Relaxed surfaces of Cu19Pd3Au12Ag2 (C2/m)

Miller indices refer to the conventional cell with roughly a = 7.8 Å, b = 7.8 Å, c = 16.6 Å, beta = 96.8°. A slab's termination, or an adsorbate's site, needn't be the most stable one. Unless it was free, the lattice is the bulk crystal's, which may come from another functional.

A (001) slab (2 Ag, 12 Au, 19 Cu and 3 Pd atoms), relaxed in RPBE:
36
Lattice="5.6568 0 0 -0.0029 5.6568 0 0 0 29.2065" pbc="T T F"
Ag 0.001 0.001 7.141
Au 2.829 0.001 7.321
Au -0.001 2.829 7.321
Au 2.828 2.829 7.327
Cu 1.379 1.38 9.159
Cu 4.277 1.38 9.159
Cu 1.378 4.278 9.159
Cu 4.276 4.278 9.159
Cu 0 0 10.972
Au 2.829 0.001 10.978
Au -0.001 2.829 10.978
Pd 2.827 2.829 11.004
Cu 1.369 1.37 12.794
Cu 4.287 1.37 12.794
Cu 1.368 4.287 12.794
Cu 4.285 4.288 12.794
Cu 0 0 14.603
Au 2.828 0 14.603
Au -0.001 2.828 14.603
Pd 2.827 2.828 14.603
Cu 1.369 1.369 16.413
Cu 4.286 1.369 16.413
Cu 1.367 4.287 16.413
Cu 4.285 4.287 16.413
Cu 0 0 18.234
Au 2.828 -0.001 18.228
Au -0.002 2.828 18.228
Pd 2.826 2.828 18.202
Cu 1.378 1.378 20.047
Cu 4.276 1.379 20.048
Cu 1.376 4.277 20.048
Cu 4.275 4.277 20.047
Au 2.826 2.828 21.879
Au 5.654 2.828 21.885
Au 2.825 5.656 21.885
Ag 5.653 5.656 22.065

A (001) slab with O added as an adsorbate (4 Ag, 24 Au, 38 Cu, 1 O and 6 Pd atoms), relaxed in RPBE with the first 40 atoms held:
73
Lattice="5.6539 5.6568 0 -5.6597 5.6568 0 0 0 29.2065" pbc="T T F"
Ag 0.001 0.001 5.891
Ag -0.002 5.658 5.891
Au -2.829 2.829 6.077
Au -0.001 2.829 6.071
Au 2.828 2.829 6.077
Au -2.831 5.658 6.071
Au 2.826 5.658 6.071
Au -0.004 8.486 6.071
Cu -1.379 1.38 7.909
Cu 1.379 1.38 7.909
Cu -4.279 4.278 7.909
Cu -1.381 4.278 7.909
Cu 1.378 4.278 7.909
Cu 4.276 4.278 7.909
Cu -1.382 7.037 7.909
Cu 1.376 7.037 7.909
Cu 0 0 9.722
Au -0.001 2.829 9.728
Au -2.831 5.657 9.728
Cu -0.002 5.657 9.722
Au 2.826 5.657 9.728
Au -0.004 8.486 9.728
Pd -2.829 2.829 9.754
Pd 2.827 2.829 9.754
Cu -1.37 1.37 11.544
Cu 1.369 1.37 11.544
Cu -4.289 4.287 11.544
Cu -1.371 4.288 11.544
Cu 1.368 4.287 11.544
Cu 4.285 4.288 11.544
Cu -1.373 7.027 11.544
Cu 1.366 7.027 11.544
Cu 0 0 13.353
Pd -2.83 2.828 13.353
Au -0.001 2.828 13.353
Pd 2.827 2.828 13.353
Au -2.831 5.657 13.353
Cu -0.003 5.657 13.353
Au 2.825 5.657 13.353
Au -0.004 8.485 13.353
Cu -1.374 1.373 15.163
Cu 1.368 1.368 15.164
Cu -4.292 4.288 15.171
Cu -1.371 4.285 15.17
Cu 1.364 4.29 15.179
Cu 4.286 4.287 15.165
Cu -1.375 7.027 15.162
Cu 1.367 7.025 15.17
Au -0.015 2.805 16.992
Pd 2.824 2.829 16.956
Au -2.831 5.663 16.996
Cu -0.016 5.669 16.991
Au 2.847 5.668 16.993
Cu 5.651 5.658 17.002
Au -0.013 8.484 16.996
Pd 2.818 8.489 16.969
Cu 1.383 1.41 18.82
Cu -1.351 4.291 18.794
Cu 1.374 4.279 18.752
Cu 4.242 4.271 18.821
Cu 1.361 7.004 18.794
Cu 1.361 9.946 18.792
Cu 4.275 7.033 18.876
Cu -1.399 7.051 18.852
Au -2.834 2.832 20.623
Au -2.851 5.613 20.638
Au 0.039 8.503 20.638
Au -0.025 2.836 20.676
Au 2.816 5.679 20.677
Au -2.756 8.406 20.725
Ag 5.648 5.661 20.83
Ag -0.052 5.704 20.889
O 1.499 4.158 21.814

A (001) slab with O added as an adsorbate (4 Ag, 24 Au, 38 Cu, 1 O and 6 Pd atoms), relaxed in RPBE with the first 40 atoms held:
73
Lattice="5.6539 5.6568 0 -5.6597 5.6568 0 0 0 29.2065" pbc="T T F"
Ag 0.001 0.001 5.891
Ag -0.002 5.658 5.891
Au -2.829 2.829 6.077
Au -0.001 2.829 6.071
Au 2.828 2.829 6.077
Au -2.831 5.658 6.071
Au 2.826 5.658 6.071
Au -0.004 8.486 6.071
Cu -1.379 1.38 7.909
Cu 1.379 1.38 7.909
Cu -4.279 4.278 7.909
Cu -1.381 4.278 7.909
Cu 1.378 4.278 7.909
Cu 4.276 4.278 7.909
Cu -1.382 7.037 7.909
Cu 1.376 7.037 7.909
Cu 0 0 9.722
Au -0.001 2.829 9.728
Au -2.831 5.657 9.728
Cu -0.002 5.657 9.722
Au 2.826 5.657 9.728
Au -0.004 8.486 9.728
Pd -2.829 2.829 9.754
Pd 2.827 2.829 9.754
Cu -1.37 1.37 11.544
Cu 1.369 1.37 11.544
Cu -4.289 4.287 11.544
Cu -1.371 4.288 11.544
Cu 1.368 4.287 11.544
Cu 4.285 4.288 11.544
Cu -1.373 7.027 11.544
Cu 1.366 7.027 11.544
Cu 0 0 13.353
Pd -2.83 2.828 13.353
Au -0.001 2.828 13.353
Pd 2.827 2.828 13.353
Au -2.831 5.657 13.353
Cu -0.003 5.657 13.353
Au 2.825 5.657 13.353
Au -0.004 8.485 13.353
Cu -4.285 4.288 15.164
Cu -1.372 4.298 15.17
Cu 1.364 4.295 15.159
Cu 4.287 4.293 15.163
Cu -4.295 7.019 15.159
Cu -1.371 7.021 15.163
Cu 1.37 7.025 15.164
Cu 4.283 7.016 15.17
Pd -2.821 2.828 16.946
Pd -2.83 8.485 16.932
Au 0.002 2.829 16.972
Cu -5.652 5.648 16.999
Au 2.816 5.65 16.999
Au -2.843 5.663 16.998
Cu 0.006 5.665 16.997
Au -0.003 8.485 16.97
Cu 1.424 1.434 18.815
Cu 1.425 4.224 18.818
Cu -1.352 4.314 18.765
Cu 4.301 7.003 18.766
Cu -1.39 7.095 18.815
Cu 1.35 7.074 18.802
Cu -1.392 9.872 18.819
Cu 1.348 9.894 18.804
Au -2.771 2.828 20.567
Au -0.023 2.833 20.601
Au -2.836 5.632 20.588
Au 2.823 5.68 20.591
Ag 0.002 0.02 20.791
Au 2.708 2.827 20.846
Ag -0.002 5.644 20.797
Au 0.133 8.489 20.777
O -1.365 8.414 22.171

A (001) slab with O added as an adsorbate (4 Ag, 24 Au, 38 Cu, 1 O and 6 Pd atoms), relaxed in RPBE with the first 40 atoms held:
73
Lattice="5.6539 5.6568 0 -5.6597 5.6568 0 0 0 29.2065" pbc="T T F"
Ag 0.001 0.001 5.891
Ag -0.002 5.658 5.891
Au -2.829 2.829 6.077
Au -0.001 2.829 6.071
Au 2.828 2.829 6.077
Au -2.831 5.658 6.071
Au 2.826 5.658 6.071
Au -0.004 8.486 6.071
Cu -1.379 1.38 7.909
Cu 1.379 1.38 7.909
Cu -4.279 4.278 7.909
Cu -1.381 4.278 7.909
Cu 1.378 4.278 7.909
Cu 4.276 4.278 7.909
Cu -1.382 7.037 7.909
Cu 1.376 7.037 7.909
Cu 0 0 9.722
Au -0.001 2.829 9.728
Au -2.831 5.657 9.728
Cu -0.002 5.657 9.722
Au 2.826 5.657 9.728
Au -0.004 8.486 9.728
Pd -2.829 2.829 9.754
Pd 2.827 2.829 9.754
Cu -1.37 1.37 11.544
Cu 1.369 1.37 11.544
Cu -4.289 4.287 11.544
Cu -1.371 4.288 11.544
Cu 1.368 4.287 11.544
Cu 4.285 4.288 11.544
Cu -1.373 7.027 11.544
Cu 1.366 7.027 11.544
Cu 0 0 13.353
Pd -2.83 2.828 13.353
Au -0.001 2.828 13.353
Pd 2.827 2.828 13.353
Au -2.831 5.657 13.353
Cu -0.003 5.657 13.353
Au 2.825 5.657 13.353
Au -0.004 8.485 13.353
Cu -4.284 4.288 15.164
Cu -1.376 4.288 15.165
Cu 1.372 4.288 15.165
Cu 4.28 4.288 15.164
Cu -4.282 7.027 15.164
Cu -1.376 7.025 15.164
Cu 1.368 7.025 15.164
Cu 4.275 7.027 15.164
Cu 0 0.006 16.966
Au -0.001 2.828 16.971
Au -2.832 5.652 16.996
Cu -0.003 5.659 16.974
Au 2.826 5.652 16.996
Pd -2.83 8.487 16.964
Au -0.004 8.484 16.969
Pd 2.821 8.487 16.962
Cu -1.374 1.377 18.776
Cu 1.371 1.376 18.775
Cu -1.342 4.316 18.799
Cu 1.336 4.317 18.8
Cu -1.344 7.046 18.805
Cu 1.337 7.047 18.806
Cu -1.329 9.914 18.813
Cu 1.321 9.913 18.813
Au -2.791 2.844 20.584
Au -0.001 2.821 20.614
Au 2.787 2.845 20.581
Au -2.842 5.667 20.585
Au 2.838 5.667 20.586
Au -0.006 8.557 20.749
Ag 0.001 0.037 20.808
Ag -0.002 5.567 20.976
O 0 7.236 22.272

A (001) slab with O2H added as an adsorbate (4 Ag, 24 Au, 38 Cu, 1 H, 2 O and 6 Pd atoms), relaxed in RPBE with the first 40 atoms held:
75
Lattice="5.6539 5.6568 0 -5.6597 5.6568 0 0 0 29.2065" pbc="T T F"
Ag 0.001 0.001 5.891
Ag -0.002 5.658 5.891
Au -2.829 2.829 6.077
Au -0.001 2.829 6.071
Au 2.828 2.829 6.077
Au -2.831 5.658 6.071
Au 2.826 5.658 6.071
Au -0.004 8.486 6.071
Cu -1.379 1.38 7.909
Cu 1.379 1.38 7.909
Cu -4.279 4.278 7.909
Cu -1.381 4.278 7.909
Cu 1.378 4.278 7.909
Cu 4.276 4.278 7.909
Cu -1.382 7.037 7.909
Cu 1.376 7.037 7.909
Cu 0 0 9.722
Au -0.001 2.829 9.728
Au -2.831 5.657 9.728
Cu -0.002 5.657 9.722
Au 2.826 5.657 9.728
Au -0.004 8.486 9.728
Pd -2.829 2.829 9.754
Pd 2.827 2.829 9.754
Cu -1.37 1.37 11.544
Cu 1.369 1.37 11.544
Cu -4.289 4.287 11.544
Cu -1.371 4.288 11.544
Cu 1.368 4.287 11.544
Cu 4.285 4.288 11.544
Cu -1.373 7.027 11.544
Cu 1.366 7.027 11.544
Cu 0 0 13.353
Pd -2.83 2.828 13.353
Au -0.001 2.828 13.353
Pd 2.827 2.828 13.353
Au -2.831 5.657 13.353
Cu -0.003 5.657 13.353
Au 2.825 5.657 13.353
Au -0.004 8.485 13.353
Cu -4.287 4.288 15.162
Cu -1.375 4.292 15.164
Cu 1.371 4.291 15.165
Cu 4.283 4.287 15.161
Cu -4.286 7.027 15.164
Cu -1.383 7.024 15.163
Cu 1.376 7.023 15.163
Cu 4.279 7.027 15.163
Cu -0.001 0.002 16.973
Pd -2.829 2.832 16.959
Au -0.002 2.835 16.974
Pd 2.826 2.831 16.959
Au -2.837 5.653 16.995
Cu -0.002 5.665 16.974
Au 2.834 5.651 16.994
Au -0.004 8.476 16.96
Cu -1.37 1.378 18.78
Cu 1.366 1.38 18.779
Cu -1.343 4.322 18.801
Cu 1.34 4.318 18.799
Cu -1.351 7.048 18.808
Cu 1.348 7.045 18.804
Cu -1.339 9.898 18.811
Cu 1.326 9.904 18.805
Au -2.803 2.84 20.585
Au -0.004 2.821 20.624
Au 2.797 2.84 20.593
Au -2.854 5.661 20.588
Au 2.843 5.66 20.591
Au -0.009 8.542 20.724
Ag -0.003 0.033 20.819
Ag -0.01 5.61 20.9
O 0.238 7.194 22.59
O -0.904 7.203 23.508
H -0.604 7.881 24.146
